Relaxed structures: Ag(111) on Al2SiO5(101) (andalusite structure)

The metal film is strained to fit the substrate, and the learned potential PET-MAD placed it. DFT then relaxed the substrate's upper half and the film's two nearest planes, with the rest of the film rigid.

The substrate's slab alone (16 Al, 40 O and 8 Si atoms), relaxed in r2SCAN+rVV10:
64
Lattice="0 7.8791 0 -9.5476 0 0 0 0 29.1136" pbc="T T F"
O -7.305 1.103 5.501
O -2.531 2.836 5.5
O -4.543 0.967 5.743
O -9.317 2.972 5.743
Al -6.015 0.348 6.413
Si -3.377 1.837 6.405
Si -8.151 2.102 6.405
Al -1.241 3.59 6.412
O -2.306 0.673 6.986
O -7.08 3.266 6.986
O -2.129 5.022 7.153
O -6.903 6.795 7.153
Al -7.286 5.05 7.292
Al -2.513 6.768 7.293
O -8.707 1.139 7.701
O -3.933 2.8 7.701
O -8.966 5.073 7.666
O -4.192 6.745 7.666
O -6.07 1.129 8.038
O -1.296 2.809 8.037
Al -0.879 1.085 8.237
Al -5.653 2.854 8.237
O -5.854 4.717 8.269
O -1.081 7.101 8.269
Al -7.319 0.048 8.715
Al -2.545 3.891 8.714
Si -4.902 5.906 8.825
Si -0.128 5.912 8.825
O -3.765 5.032 9.601
O -8.539 6.787 9.601
O -1.005 4.984 9.797
O -5.779 6.835 9.797
O -0.839 1.034 10.058
O -5.613 2.905 10.058
O -7.657 1.057 10.276
O -2.884 2.881 10.275
Si -6.511 1.969 11.016
Si -1.737 1.969 11.016
Al -4.069 4.01 11.166
Al -8.842 7.807 11.167
O -5.556 0.79 11.596
O -0.783 3.148 11.596
Al -0.968 5.017 11.636
Al -5.742 6.8 11.636
O -5.322 5.077 11.841
O -0.548 6.739 11.84
O -2.454 1.123 12.16
O -7.228 2.814 12.16
O -2.687 5.092 12.177
O -7.461 6.725 12.177
Al -4.121 1.123 12.566
Al -8.896 2.815 12.566
O -9.267 1.071 12.727
O -4.493 2.867 12.727
O -9.099 4.597 12.885
O -4.325 7.22 12.885
Al -5.369 4.298 13.468
Si -8.02 5.753 13.466
Si -3.245 6.063 13.467
Al -0.595 7.519 13.468
O -6.858 4.879 14.126
O -2.083 6.937 14.127
O -4.089 5.066 14.378
O -8.862 6.75 14.376

The strained film alone (44 Ag atoms), relaxed in r2SCAN+rVV10:
44
Lattice="0 7.8791 0 -9.5476 0 0 0 0 29.1136" pbc="T T F"
Ag -5.725 0.087 16.335
Ag -8.329 0.803 16.335
Ag -1.385 1.519 16.335
Ag -3.989 2.236 16.335
Ag -6.593 2.952 16.335
Ag -9.197 3.668 16.335
Ag -2.253 4.384 16.335
Ag -4.857 5.101 16.335
Ag -7.461 5.817 16.335
Ag -0.517 6.533 16.335
Ag -3.121 7.25 16.335
Ag -0.38 0.246 18.73
Ag -2.984 0.962 18.73
Ag -5.588 1.679 18.73
Ag -8.191 2.395 18.73
Ag -1.248 3.111 18.73
Ag -3.852 3.827 18.73
Ag -6.455 4.544 18.73
Ag -9.059 5.26 18.73
Ag -2.116 5.976 18.73
Ag -4.72 6.693 18.73
Ag -7.323 7.409 18.73
Ag -4.581 0.41 21.097
Ag -7.185 1.127 21.097
Ag -0.241 1.843 21.097
Ag -2.845 2.559 21.097
Ag -5.449 3.276 21.097
Ag -8.053 3.992 21.097
Ag -1.109 4.708 21.097
Ag -3.713 5.424 21.097
Ag -6.317 6.141 21.097
Ag -8.921 6.857 21.097
Ag -1.977 7.573 21.097
Ag -8.632 0.649 23.45
Ag -1.688 1.365 23.45
Ag -4.292 2.082 23.45
Ag -6.896 2.798 23.45
Ag -9.5 3.514 23.45
Ag -2.556 4.231 23.45
Ag -5.16 4.947 23.45
Ag -7.764 5.663 23.45
Ag -0.82 6.379 23.45
Ag -3.424 7.096 23.45
Ag -6.028 7.812 23.45
